Relaxed point defects in CuCaVO4 (Cmcm)

Each is one defect in a periodic cell, named by the atoms that it adds and removes. Nearby atoms may have rearranged, and its site needn't be the most stable one. Unless it was free, the lattice is the bulk crystal's, which may come from another functional.

One interstitial Cu atom (Ca12Cu13O48V12, charge +1), loosely relaxed in r2SCAN:
85
Lattice="9.0906 -4.5114 0 0 9.0229 6.5659 0 -9.0229 6.5659" pbc="T T T"
O 4.713 -4.377 1.626
O 7.505 -4.335 1.632
V 6.096 -3.309 1.605
Cu 3.036 -1.668 1.642
O 1.674 0.103 1.635
O 6.083 -2.323 3.023
O 0.025 -2.382 3.128
O 3.061 2.079 3.092
Ca 3.093 -4.509 3.285
Ca 0.042 -0.018 3.268
Ca 6.108 0.03 3.28
O 6.082 -6.581 3.448
O 3.067 -2.141 3.433
O 0.02 2.346 3.52
Cu 3.021 -7.405 4.902
V 6.092 -5.679 4.913
O 1.494 -4.76 4.922
O 4.704 -4.64 4.931
O 7.476 -4.629 4.884
Cu 6.018 -2.777 4.861
V 3.075 -1.216 4.866
O 1.67 -0.156 4.933
O 4.488 -0.199 4.939
O 7.766 -0.074 4.887
V 6.091 3.321 4.906
V 0.04 3.353 4.923
O 1.462 4.337 4.923
O 4.695 4.357 4.917
O 7.823 -9.081 5.014
V 0.054 -5.713 4.969
Cu 0.016 -2.738 4.999
Cu 3.053 1.622 4.953
Cu 9.061 1.736 4.964
O 3.088 -2.355 6.175
O 6.119 -6.672 6.332
O 6.098 2.34 6.324
O 0.031 -6.658 6.411
O 9.088 -2.051 6.4
O 3.062 6.884 6.415
Ca 8.994 -4.338 6.521
Ca 6.179 -0.005 6.549
Ca 6.102 -9.052 6.576
Ca 0.032 -9.003 6.559
Ca 3.078 -4.627 6.579
Ca 3.078 4.515 6.558
O 6.088 -11.404 6.716
O 6.063 -2.38 6.714
O 3.074 -6.942 6.761
O 0.15 -2.221 6.843
O 3.076 2.118 6.788
O 0.051 6.703 6.8
Cu 2.148 -1.405 7.448
O 4.483 -8.896 8.209
O 7.761 -8.866 8.193
V 3.072 -7.879 8.209
Cu 6.064 -6.247 8.174
O 4.703 -4.367 8.204
O 1.462 -4.278 8.213
O 7.47 -4.283 8.239
V 0.044 -3.287 8.239
V 6.057 -3.284 8.177
O 7.802 0.137 8.196
O 1.543 0.228 8.194
O 4.63 0.263 8.237
V 3.074 1.166 8.213
Cu 6.064 2.873 8.152
O 1.487 4.71 8.217
V 0.085 5.73 8.224
Cu 9.012 -10.757 8.25
Cu 9.055 -1.685 8.263
Cu 3.992 -1.316 9.02
O 5.932 -2.219 9.57
O 3.043 2.122 9.632
O 0.026 -2.359 9.685
Ca 3.064 -4.62 9.839
Ca 9.081 -4.507 9.874
Ca 6.305 0.17 9.913
O 6.092 -6.638 10.018
O 9.047 -2.157 10.097
O 3.018 -2.336 10.225
Cu 6.022 -2.786 11.415
O 7.468 -4.636 11.497
V 3.067 -1.215 11.549
O 4.504 -0.202 11.465
O 1.686 -0.149 11.481

One interstitial V atom (Ca12Cu12O48V13, charge +5), loosely relaxed in r2SCAN:
85
Lattice="9.0906 -4.5114 0 0 9.0229 6.5659 0 -9.0229 6.5659" pbc="T T T"
O 7.464 -4.36 1.628
O 4.667 -4.307 1.639
Cu 3.118 -1.727 1.588
O 4.421 0.012 1.636
O 1.639 0.054 1.633
V 6.086 -3.29 1.679
O 0.021 -2.374 3.034
O 3.075 2.037 3.05
O 6.085 -2.406 3.159
Ca 3.056 -4.559 3.266
Ca 9.066 -4.524 3.27
Ca 6.061 -0.066 3.27
O 0.039 2.368 3.433
O 6.036 -6.581 3.517
O 3.041 -2.149 3.452
Cu 3.123 -7.418 4.866
V 0.034 -5.669 4.911
O 1.427 -4.627 4.914
O 7.415 -4.576 4.938
Cu 0.07 -2.825 4.869
V 3.045 -1.252 4.894
O 4.443 -0.261 4.946
O 1.684 -0.193 4.923
O 7.745 -0.116 4.86
Cu 2.992 1.583 4.902
V 0.008 3.3 4.878
V 6.038 3.356 4.933
O 1.422 4.322 4.918
O 4.622 4.337 4.861
Cu 0.049 6.17 4.854
O 7.727 -9.147 4.96
V 6.044 -5.639 4.962
O 4.646 -4.581 4.99
Cu 5.962 -2.844 5.051
O 0.075 -6.694 6.299
O 9.008 -2.195 6.31
O 3.111 6.843 6.297
O 6.072 -6.6 6.4
O 6.023 2.475 6.412
Ca 9.058 -4.544 6.505
O 3.065 -2.182 6.498
Ca 6.185 0.205 6.499
Ca 6.048 -8.987 6.555
Ca 2.983 -4.746 6.56
Ca 3.063 4.424 6.564
Ca 0.028 8.95 6.559
O 3.079 -7.035 6.718
O 0.072 -2.405 6.713
O 0.033 6.61 6.708
O 6.107 -11.316 6.832
O 3.094 1.977 6.762
O 5.78 -2.13 6.891
V 4.043 -1.992 7.97
Cu 0.101 -6.271 8.148
V 0.006 -3.348 8.146
Cu 9.012 -1.677 8.123
O 7.656 -8.783 8.201
V 3.041 -7.957 8.185
O 7.372 -4.533 8.184
O 1.369 -4.432 8.181
O 4.53 -3.853 8.198
O 4.439 -0.167 8.182
O 7.728 0.142 8.174
O 1.456 0.243 8.217
V 3.023 1.06 8.19
Cu 6.075 2.942 8.25
O 1.423 4.618 8.185
V 0.052 5.687 8.167
Cu 6.295 -6.3 8.252
V 6.246 -3.232 8.251
Cu 1.826 -1.457 8.958
O 0.135 -2.284 9.572
O 3.129 2.019 9.591
O 6.225 -2.382 9.723
Ca 2.998 -4.69 9.831
O 3.319 -2.231 9.793
Ca 8.917 -4.301 9.924
Ca 6.195 0.143 9.855
O 0.015 2.474 9.986
O 6.132 -6.679 10.095
O 1.678 -0.343 11.334
V 3.123 -1.289 11.419
O 4.45 -0.202 11.42
O 7.393 -4.561 11.545
Cu 6.268 -2.759 11.57

O in place of one Ca atom (Ca11Cu12O49V12, charge -2), loosely relaxed in r2SCAN:
84
Lattice="9.0906 -4.5114 0 0 9.0229 6.5659 0 -9.0229 6.5659" pbc="T T T"
O 1.01 1.344 1.503
O 4.304 -3.854 1.597
V 5.957 -3.212 1.63
O 7.101 -4.465 1.728
Cu 3.265 -2.035 1.664
O 2.318 -0.465 1.779
Ca 0.079 -0.085 2.912
O 9.058 -6.902 3.015
O 6.045 -2.243 3.06
O 3.009 2.157 3.096
Ca 2.997 -4.668 3.284
Ca 6.036 0.071 3.256
O 6.018 -6.704 3.41
O 8.894 -2.178 3.524
O 3.08 -2.341 3.594
V 9.062 -10.068 4.847
O 7.688 -8.98 4.765
V 6.109 -5.701 4.817
O 7.53 -4.698 4.777
O 4.715 -4.638 4.84
O 1.565 -0.252 4.818
O 1.323 4.338 4.821
Cu 9.041 -7.285 4.893
O 1.431 -4.588 4.929
Cu 6.091 -2.837 4.873
V 2.995 -1.236 4.899
V 9.004 -1.201 4.914
O 4.374 -0.163 4.874
O 7.632 -0.135 4.934
Cu 2.99 1.668 4.913
V 6.005 3.278 4.938
Cu 0.007 6.286 4.912
Cu 2.827 -7.339 4.968
O 4.534 4.208 4.985
O 8.873 -10.886 6.284
O 6.102 -6.62 6.256
O 6.062 2.24 6.338
O 3.028 6.729 6.298
O 9.067 -2.152 6.355
O 3.013 -2.112 6.384
Ca 6.176 -8.966 6.537
Ca 3.116 -4.468 6.521
Ca 9.075 -4.512 6.5
Ca 5.993 -0.085 6.539
Ca 2.871 4.411 6.516
O 3.063 -6.76 6.727
O 6.047 -2.456 6.749
O 6.138 -11.293 6.761
O 9.036 -6.87 6.764
O 2.965 2.072 6.774
O 0.003 6.519 6.752
O 4.668 -8.376 8.124
Cu 5.359 -6.474 8.133
Cu 6.269 2.712 8.14
Cu 8.99 -10.709 8.182
V 2.829 -7.781 8.172
O 4.77 -4.519 8.207
O 7.593 -4.265 8.244
O 1.513 -4.203 8.179
V 6.127 -3.383 8.213
V 0.054 -3.279 8.215
Cu 3.007 -1.754 8.222
Cu 9.039 -1.734 8.2
O 1.564 0.099 8.233
O 4.364 0.071 8.18
O 7.627 0.081 8.171
V 2.967 1.115 8.212
V 9.05 1.111 8.177
O 1.365 4.576 8.234
O 7.837 -8.979 8.251
O 9.08 -6.827 9.647
O 6.066 -2.401 9.633
O 3.01 2.05 9.662
Ca 3.068 -4.549 9.838
Ca 5.997 -0.031 9.804
O 6.037 -6.65 10.045
O 3.077 -2.216 10.035
Ca 9.086 -4.466 10.079
O 0.007 2.385 10.054
O 7.284 -4.605 11.476
Cu 6.294 -2.778 11.499
V 3.101 -1.264 11.488
O 4.559 -0.319 11.53
O 1.812 -0.14 11.452

O in place of one Ca atom (Ca11Cu12O49V12, charge -4), relaxed in r2SCAN:
84
Lattice="9.0906 -4.5114 0 0 9.0229 6.5659 0 -9.0229 6.5659" pbc="T T T"
O 4.531 -4.194 1.612
V 5.988 -3.232 1.636
Cu 2.795 -1.74 1.623
O 1.76 0.071 1.621
O 7.289 -4.35 1.673
O 2.992 2.11 3.036
O 9.073 -6.874 3.116
Ca 9.084 -4.552 3.052
O 5.991 -2.264 3.081
Ca 3.093 -4.489 3.326
Ca 6.013 0.069 3.278
O 6.072 -6.537 3.475
O 9.07 -2.209 3.489
O 3.01 -2.117 3.494
O 7.716 -9.102 4.88
V 0.026 -5.65 4.95
V 6.118 -5.606 4.922
O 7.527 -4.601 4.91
Cu 0.024 -2.778 4.932
Cu 6.031 -2.704 4.89
V 9.014 -1.236 4.918
V 2.953 -1.13 4.913
O 7.52 -0.361 4.945
O 1.487 -0.239 4.879
O 4.305 0.005 4.919
V 6.305 3.259 4.918
O 1.275 4.417 4.88
Cu 2.769 -7.275 4.985
O 1.457 -4.628 4.958
O 4.718 -4.563 4.952
Cu 3.778 1.933 5.021
O 4.357 3.828 5.022
Cu 0.2 6.073 4.969
O 6.098 -6.591 6.34
O 9.059 -11.04 6.387
O 3.02 -2.063 6.376
O 5.974 2.287 6.43
O 0.028 2.356 6.371
O 3.005 6.769 6.363
Ca 6.198 -8.927 6.603
Ca 3.093 -4.438 6.595
Ca 0.024 -0.001 6.642
Ca 5.972 0.017 6.609
Ca 2.93 4.433 6.592
O 0.004 -2.353 6.744
O 6.039 -2.359 6.719
O 6.079 -11.219 6.845
O 3.011 -6.762 6.768
O 2.903 2.092 6.913
O 0.32 6.46 6.954
O 4.529 -8.749 8.132
Cu 8.998 -10.773 8.229
V 3.048 -7.817 8.161
Cu 6.012 -6.181 8.182
O 1.483 -4.359 8.193
O 4.713 -4.331 8.238
V 0.09 -3.31 8.187
V 6.095 -3.237 8.207
O 7.659 0.119 8.182
Cu 0.044 2.773 8.249
Cu 6.188 2.837 8.182
O 7.753 -8.854 8.299
O 7.539 -4.21 8.279
Cu 3.036 -1.676 8.252
O 4.352 0.124 8.279
V 2.941 1.18 8.341
V 0.053 5.577 8.318
O 1.52 0.182 8.391
O 1.413 4.456 8.387
O 0.218 -2.282 9.502
O 6.029 -2.095 9.461
O 3.072 2.197 9.743
Ca 6.08 0.181 9.827
Ca 3.091 -4.611 9.883
O 6.022 -6.677 9.98
O 3.063 -2.28 10.061
O 0.022 2.346 10.127
Ca 8.913 -4.495 10.266
O 6.695 -4.081 11.18
Cu 5.836 -2.423 11.446
O 1.917 -0.1 11.411
V 3.125 -1.307 11.491
O 4.729 -0.565 11.515
O 8.028 -6.061 11.597

O in place of one Ca atom (Ca11Cu12O49V12, charge -3, atomic moments summing to 1 μB), loosely relaxed in r2SCAN:
84
Lattice="9.0906 -4.5114 0 0 9.0229 6.5659 0 -9.0229 6.5659" pbc="T T T"
O 1.026 1.426 1.507
O 4.329 -3.895 1.603
V 5.965 -3.211 1.628
O 7.135 -4.446 1.718
Cu 3.283 -2.064 1.692
O 2.364 -0.467 1.892
Ca 0.135 -0.064 2.881
O 9.059 -6.887 3.009
O 6.042 -2.237 3.056
O 3.024 2.148 3.12
Ca 6.005 0.089 3.247
Ca 3.006 -4.691 3.289
O 6.01 -6.705 3.394
O 8.874 -2.186 3.556
O 3.075 -2.397 3.655
O 7.677 -8.963 4.744
O 7.549 -4.688 4.749
V 9.044 -10.063 4.829
V 6.129 -5.693 4.798
O 4.723 -4.639 4.845
O 1.559 -0.275 4.838
O 1.325 4.337 4.824
Cu 9.047 -7.283 4.888
O 1.424 -4.597 4.925
Cu 6.083 -2.839 4.868
V 2.993 -1.263 4.923
V 8.995 -1.195 4.921
O 4.374 -0.184 4.886
O 7.624 -0.126 4.929
Cu 2.984 1.659 4.927
V 6.017 3.294 4.945
Cu 0.023 6.288 4.909
Cu 2.839 -7.345 4.957
O 4.542 4.226 4.983
O 8.819 -10.886 6.248
O 6.148 -6.606 6.233
O 6.061 2.244 6.34
O 3.015 6.719 6.294
O 3.017 -2.139 6.408
O 9.062 -2.148 6.364
Ca 6.159 -8.953 6.531
Ca 3.107 -4.51 6.516
Ca 9.061 -4.507 6.489
Ca 5.994 -0.079 6.533
Ca 2.881 4.414 6.515
O 3.079 -6.787 6.71
O 6.053 -2.45 6.744
O 0.008 6.529 6.75
O 6.116 -11.288 6.759
O 9.047 -6.864 6.761
O 2.959 2.075 6.777
O 4.695 -8.362 8.108
Cu 5.348 -6.464 8.118
Cu 6.28 2.73 8.135
Cu 8.95 -10.657 8.179
O 7.816 -8.95 8.25
V 2.796 -7.793 8.188
O 4.765 -4.513 8.202
O 7.589 -4.266 8.242
O 1.509 -4.204 8.179
V 6.121 -3.381 8.208
V 0.053 -3.273 8.213
Cu 2.997 -1.774 8.237
Cu 9.035 -1.729 8.199
O 1.554 0.086 8.222
O 4.36 0.064 8.171
O 7.629 0.093 8.168
V 2.958 1.1 8.203
V 9.055 1.123 8.176
O 1.37 4.585 8.236
O 9.089 -6.817 9.644
O 6.061 -2.395 9.626
O 2.997 2.029 9.655
Ca 3.065 -4.576 9.836
Ca 5.988 -0.024 9.797
O 3.07 -2.242 10.043
O 9.089 -2.13 10.04
O 6.063 -6.631 10.061
Ca 9.084 -4.464 10.074
O 7.301 -4.591 11.486
Cu 6.284 -2.773 11.495
V 3.093 -1.279 11.489
O 4.553 -0.329 11.516
O 1.8 -0.156 11.45

O in place of one Cu atom (Ca12Cu11O49V12, charge -1), loosely relaxed in r2SCAN:
84
Lattice="9.0906 -4.5114 0 0 9.0229 6.5659 0 -9.0229 6.5659" pbc="T T T"
Ca 9.077 -4.535 0.063
O 4.631 -4.283 1.635
V 6.092 -3.332 1.616
Cu 2.985 -1.713 1.647
O 7.351 -4.538 1.662
O 1.723 0.013 1.651
O 6.113 -2.375 3.054
O 0.003 -2.301 3.073
O 2.989 2.128 3.077
Ca 0 0.11 3.217
Ca 3.061 -4.505 3.286
Ca 6.11 -0.023 3.283
O 6.028 -6.696 3.496
O 3.056 -2.171 3.495
O 9.079 -2.208 3.728
V 9.089 -10.15 4.844
O 7.678 -9.153 4.907
Cu 3.024 -7.315 4.925
V 6.057 -5.722 4.922
O 4.663 -4.674 4.935
O 7.458 -4.684 4.898
O 1.392 -4.595 4.896
Cu 6.107 -2.816 4.903
Cu 0.045 -2.699 4.921
V 3.037 -1.2 4.919
O 1.629 -0.168 4.903
O 4.433 -0.156 4.913
Cu 2.986 1.682 4.926
Cu 9.087 1.693 4.911
V 6.045 3.299 4.928
O 4.651 4.347 4.913
V 9.086 -1.166 5.01
O 7.673 -0.119 4.966
O 1.409 4.391 4.956
O 0.059 -6.781 6.156
O 6.054 -6.676 6.356
O 3.046 -2.153 6.358
O 9.083 -2.121 6.45
O 6.027 2.333 6.359
O 3.033 6.855 6.363
Ca 9.081 -4.452 6.544
Ca 6.077 -9.05 6.577
Ca 3.003 -4.529 6.568
Ca 6.038 -0.015 6.573
Ca 3.036 4.513 6.567
O 6.077 -11.408 6.734
O 3.001 -6.886 6.77
O 6.06 -2.379 6.755
O 0.012 -2.277 6.761
O 3.012 2.148 6.77
O 9.084 2.136 6.768
O 8.955 -11.413 7.566
O 4.472 -8.819 8.216
O 7.654 -8.704 8.194
V 3.023 -7.85 8.206
Cu 6.081 -6.243 8.207
O 4.647 -4.367 8.208
O 7.445 -4.368 8.208
O 1.434 -4.214 8.196
V 0.004 -3.255 8.198
V 6.046 -3.331 8.196
Cu 3.009 -1.734 8.21
O 4.401 0.146 8.209
O 1.615 0.159 8.215
O 7.669 0.192 8.237
V 3.01 1.197 8.21
V 9.084 1.224 8.225
Cu 6.116 2.759 8.212
Cu 0.013 2.941 8.226
O 1.401 4.693 8.231
O 6.059 -2.358 9.625
O 0.003 -2.296 9.648
O 3.017 2.157 9.648
Ca 2.981 -4.543 9.846
Ca 9.074 -4.486 9.87
Ca 6.013 -0.011 9.855
O 0.011 2.406 10.005
O 6.047 -6.674 10.058
O 3.042 -2.161 10.061
O 7.445 -4.682 11.508
Cu 6.053 -2.822 11.461
V 3.02 -1.206 11.498
O 1.619 -0.173 11.502
O 4.411 -0.15 11.509

O in place of one Cu atom (Ca12Cu11O49V12, charge -3), loosely relaxed in r2SCAN:
84
Lattice="9.0906 -4.5114 0 0 9.0229 6.5659 0 -9.0229 6.5659" pbc="T T T"
Ca 8.962 -4.36 0.117
O 7.285 -4.955 1.642
O 4.796 -4.386 1.641
V 6.443 -3.284 1.641
O 8.094 -2.764 1.639
Cu 2.919 -1.666 1.641
O 1.698 0.136 1.641
O 5.972 -2.421 3.131
O 0.049 -2.259 3.093
O 3.046 2.168 3.074
Ca 3.258 -4.43 3.235
Ca 8.961 -4.36 3.166
Ca 6.124 -0.118 3.292
O 5.94 -6.751 3.545
O 3.023 -2.108 3.487
O 0.229 2.297 3.881
V 0.078 -5.656 4.717
O 1.473 -4.582 4.767
O 4.666 4.308 4.827
O 7.72 -9.17 4.877
Cu 2.911 -7.293 4.925
O 7.454 -4.733 4.92
Cu 0.054 -2.778 4.923
V 3.028 -1.167 4.924
O 4.452 -0.168 4.927
O 1.638 -0.118 4.907
Cu 2.905 1.725 4.925
V 6.049 3.245 4.898
Cu 0.063 6.245 4.925
V 6.047 -5.778 4.952
O 4.664 -4.715 5.021
Cu 6.084 -2.814 4.954
O 7.72 -0.149 4.969
V 0.08 3.366 5.122
O 1.474 4.444 5.079
O 0.223 -6.733 5.953
O 5.94 2.271 6.304
O 6.093 -6.754 6.375
O 3.026 -2.143 6.356
O 3.022 6.917 6.361
Ca 2.951 -4.519 6.546
Ca 9.078 -4.449 6.535
O 9.078 -2.13 6.541
Ca 6.124 -9.143 6.556
Ca 6.077 -0.016 6.57
Ca 3.26 4.595 6.612
O 5.971 -11.444 6.716
O 3.044 -6.854 6.776
O 6.073 -2.375 6.785
O 0.033 -2.289 6.765
O 2.987 2.191 6.77
O 0.05 6.764 6.755
O 4.495 -8.818 8.208
O 7.656 -8.701 8.207
V 3.07 -7.818 8.208
Cu 6.185 -6.327 8.207
O 7.426 -4.41 8.208
O 1.414 -4.253 8.209
O 4.602 -4.325 8.207
V 6.037 -3.352 8.208
V 0.007 -3.256 8.208
Cu 3.017 -1.71 8.207
O 1.623 0.186 8.208
O 4.418 0.174 8.207
O 7.694 0.305 8.207
V 3.019 1.236 8.207
Cu 5.797 2.764 8.207
Cu 0.175 3.289 8.193
O 1.509 4.847 8.207
V 0.045 5.847 8.207
O 6.071 -2.375 9.63
O 0.034 -2.286 9.649
O 2.987 2.19 9.644
Ca 6.075 -0.016 9.844
Ca 2.954 -4.518 9.869
Ca 9.078 -4.442 9.881
O 9.075 -2.119 9.857
O 6.093 -6.753 10.04
O 3.03 -2.141 10.059
O 7.454 -4.732 11.494
Cu 6.085 -2.813 11.461
V 3.026 -1.164 11.49
O 4.447 -0.159 11.488
O 1.633 -0.121 11.505

O in place of one Cu atom (Ca12Cu11O49V12, charge -2, atomic moments summing to 0.9 μB), loosely relaxed in r2SCAN:
84
Lattice="9.0906 -4.5114 0 0 9.0229 6.5659 0 -9.0229 6.5659" pbc="T T T"
Ca 9.014 -4.389 0.083
O 7.239 -4.981 1.644
O 4.806 -4.414 1.64
V 6.382 -3.266 1.641
O 8.081 -2.905 1.638
Cu 2.935 -1.655 1.641
O 1.703 0.134 1.641
O 5.945 -2.405 3.115
O 0.052 -2.272 3.09
O 3.049 2.172 3.078
Ca 3.214 -4.42 3.242
Ca 9.013 -4.387 3.198
Ca 6.119 -0.09 3.282
O 5.98 -6.755 3.532
O 3.026 -2.099 3.487
O 0.216 2.296 3.858
V 0.073 -5.66 4.738
O 1.47 -4.583 4.781
O 7.713 -9.177 4.894
Cu 2.907 -7.297 4.919
V 6.057 -5.767 4.945
O 7.447 -4.718 4.911
Cu 0.069 -2.801 4.924
Cu 6.055 -2.807 4.938
V 3.033 -1.158 4.926
O 1.64 -0.11 4.917
O 4.451 -0.149 4.925
Cu 2.906 1.72 4.93
V 6.057 3.256 4.904
O 4.675 4.312 4.851
Cu 0.074 6.224 4.924
O 4.675 -4.711 4.996
O 7.714 -0.152 4.952
V 0.074 3.363 5.104
O 1.47 4.443 5.066
O 0.217 -6.731 5.981
O 5.979 2.268 6.317
O 6.093 -6.72 6.371
O 3.04 -2.129 6.359
O 3.024 6.925 6.36
Ca 2.955 -4.514 6.549
Ca 9.075 -4.456 6.543
O 9.073 -2.132 6.523
Ca 6.118 -9.113 6.565
Ca 6.088 -0.046 6.559
Ca 3.214 4.604 6.605
O 5.942 -11.428 6.734
O 3.049 -6.85 6.771
O 6.066 -2.39 6.78
O 0.034 -2.296 6.763
O 3.003 2.209 6.776
O 0.053 6.751 6.758
O 4.491 -8.809 8.208
O 7.659 -8.712 8.206
V 3.07 -7.807 8.207
Cu 6.208 -6.305 8.207
O 7.421 -4.421 8.208
O 1.417 -4.258 8.208
O 4.601 -4.334 8.207
V 6.031 -3.362 8.207
V 0.009 -3.262 8.207
Cu 3.003 -1.696 8.207
O 1.634 0.176 8.208
O 4.464 0.275 8.207
O 7.681 0.307 8.207
V 3.007 1.249 8.207
Cu 5.859 2.818 8.208
Cu 0.132 3.247 8.199
O 1.491 4.805 8.207
V 0.045 5.827 8.207
O 6.064 -2.39 9.635
O 0.034 -2.295 9.649
O 3.004 2.209 9.638
Ca 2.956 -4.514 9.865
Ca 9.074 -4.452 9.872
O 9.072 -2.127 9.881
Ca 6.087 -0.047 9.855
O 6.093 -6.72 10.044
O 3.042 -2.129 10.055
O 7.447 -4.719 11.505
Cu 6.048 -2.808 11.477
V 3.033 -1.157 11.488
O 1.637 -0.113 11.493
O 4.448 -0.145 11.489

O in place of one V atom (Ca12Cu12O49V11, charge -3, atomic moments summing to 1.9 μB), loosely relaxed in r2SCAN:
84
Lattice="9.0906 -4.5114 0 0 9.0229 6.5659 0 -9.0229 6.5659" pbc="T T T"
Cu 3.004 -1.7 1.407
O 7.517 -4.181 1.635
V 6.055 -3.25 1.632
O 1.625 0.199 1.572
O 4.748 -4.456 1.67
O 2.986 2.217 2.992
O 5.867 -2.403 3.118
O 3.03 -2.09 3.238
Ca 0.036 -0.07 3.22
Ca 6.267 0.032 3.217
Ca 3.12 -4.431 3.297
O 0.034 -2.431 3.26
O 6.062 -6.779 3.477
O 9.058 -2.435 4.01
V 3.138 -1.203 4.724
Cu 3.077 -7.323 4.824
O 1.41 -4.555 4.849
O 4.562 -0.212 4.833
O 1.765 -0.113 4.821
Cu 2.936 1.717 4.835
O 7.629 -9.306 4.927
V 6.128 -5.809 4.903
O 7.529 -4.799 4.883
O 4.738 -4.737 4.922
Cu 5.919 -2.816 4.932
O 1.523 4.235 4.937
V 0.04 -5.653 4.976
O 7.776 -0.097 5.027
V 6.029 3.31 4.994
O 4.622 4.358 4.951
Cu 0.41 -2.698 5.135
V 0.056 3.328 5.12
Cu 8.896 1.787 5.244
O 3.135 -2.298 5.997
O 2.915 6.782 6.179
O 6.152 -6.823 6.288
O 0.201 -6.498 6.421
Ca 0.11 0.269 6.417
O 6.041 2.347 6.437
Ca 9.069 -13.318 6.523
Ca 5.948 -9.183 6.537
Ca 3.067 -4.572 6.544
Ca 6.077 -0.003 6.545
Ca 3.07 4.45 6.605
O 5.775 -11.519 6.666
O 3.107 -6.918 6.671
O 6.112 -2.353 6.741
O 2.979 2.042 6.718
O 0.06 2.574 6.668
O 0.298 -1.941 6.834
O 9.061 2.354 7.021
Cu 7.535 -6.686 7.57
O 7.333 -9.788 8.057
Cu 9.014 -9.152 8.119
O 7.492 -4.428 8.057
V 6.097 -3.381 8.132
O 4.399 -8.856 8.233
V 3.037 -7.804 8.155
O 4.685 -4.335 8.153
O 1.67 -4.057 8.151
Cu 1.657 -2.102 8.188
O 1.665 0.02 8.227
O 4.489 0.207 8.193
V 3.038 1.121 8.181
O 1.446 4.736 8.243
O 7.718 0.174 8.254
Cu 5.883 2.763 8.257
V 0.017 5.747 8.336
Cu 0.045 2.913 8.488
O 8.194 -7.662 9.136
O 6.135 -2.429 9.583
O 3.011 2.18 9.558
Ca 3.067 -4.475 9.815
Ca 8.975 -4.544 9.79
Ca 6.064 -0.095 9.841
O 2.875 -2.116 9.888
O 9.077 -6.831 9.995
O 5.942 -6.702 10.236
O 0.059 2.248 10.221
V 2.915 -1.224 11.345
Cu 5.98 -2.903 11.403
O 4.334 -0.207 11.379
O 1.556 -0.148 11.42
O 7.429 -4.637 11.499

O in place of one V atom (Ca12Cu12O49V11, charge -5, atomic moments summing to 1.9 μB), loosely relaxed in r2SCAN:
84
Lattice="9.0906 -4.5114 0 0 9.0229 6.5659 0 -9.0229 6.5659" pbc="T T T"
O 4.769 -4.526 1.616
O 7.496 -4.366 1.618
V 6.153 -3.196 1.629
Cu 2.968 -1.536 1.646
O 1.605 0.307 1.642
O 7.198 -1.75 1.7
O 3.172 2.182 3.07
O 9.063 -6.858 3.182
O 5.455 -2.65 3.218
Ca 6.162 -0.227 3.196
O 6.115 -6.608 3.32
Ca 3.311 -4.267 3.279
Ca 0.002 0.035 3.284
O 2.825 -1.983 3.441
O 0.147 2.287 3.764
V 6.109 -5.789 4.836
O 1.57 -4.691 4.839
V 6.169 3.256 4.812
O 4.698 4.198 4.792
O 7.804 -9.102 4.888
Cu 3.018 -7.223 4.884
V 0.124 -5.642 4.873
O 7.455 -4.646 4.921
V 2.994 -1.115 4.911
O 7.686 -0.205 4.928
O 4.445 -0.106 4.904
Cu 3.267 1.772 4.925
O 4.665 -4.824 5.028
Cu 5.933 -2.879 4.996
O 1.616 -0.052 4.98
V 0.076 3.4 5.027
O 1.464 4.461 5.039
Cu 0.205 6.413 4.978
Cu 8.811 -7.168 5.125
O 6.142 -6.931 6.055
O 0.088 -6.631 6.246
O 3.032 -2.226 6.167
O 6.174 2.278 6.237
O 2.876 7.016 6.421
Ca 0.016 -8.918 6.532
O 0.047 2.547 6.518
O 5.558 -11.67 6.586
Ca 6.204 -9.288 6.635
Ca 3.03 -4.509 6.606
Ca 9.087 -4.255 6.55
Ca 6.084 -0.022 6.554
Ca 3.293 4.726 6.554
O 3.14 2.316 6.742
O 3.146 -6.852 6.756
O 6.153 -2.376 6.781
O 0.04 6.768 6.848
O 8.891 -6.409 6.862
Cu 6.012 2.891 8.033
Cu 0.652 -2.982 8.116
Cu 8.877 -9.964 8.183
O 4.422 -8.906 8.19
O 7.484 -8.354 8.192
V 3.095 -7.78 8.199
O 1.505 -4.634 8.231
O 4.619 -4.209 8.248
V 6.072 -3.318 8.228
O 7.736 0.229 8.211
O 4.519 0.317 8.203
O 1.673 0.42 8.152
V 3.119 1.348 8.181
O 1.505 4.797 8.242
Cu 7.374 -6.494 8.265
O 7.427 -4.438 8.262
Cu 0.224 3.067 8.311
V 0.053 5.786 8.271
O 6.16 -2.261 9.592
O 3.101 2.309 9.618
O 0.192 -2.122 9.769
Ca 0.131 0.046 9.817
Ca 2.967 -4.48 9.854
Ca 6.094 0.1 9.881
O 6.221 -6.71 9.967
O 0.053 2.379 10.041
O 3.15 -2.21 10.268
O 7.495 -4.613 11.431
Cu 6.001 -2.848 11.359
V 3.068 -1.116 11.526
O 4.532 -0.172 11.531
O 1.732 0.043 11.464
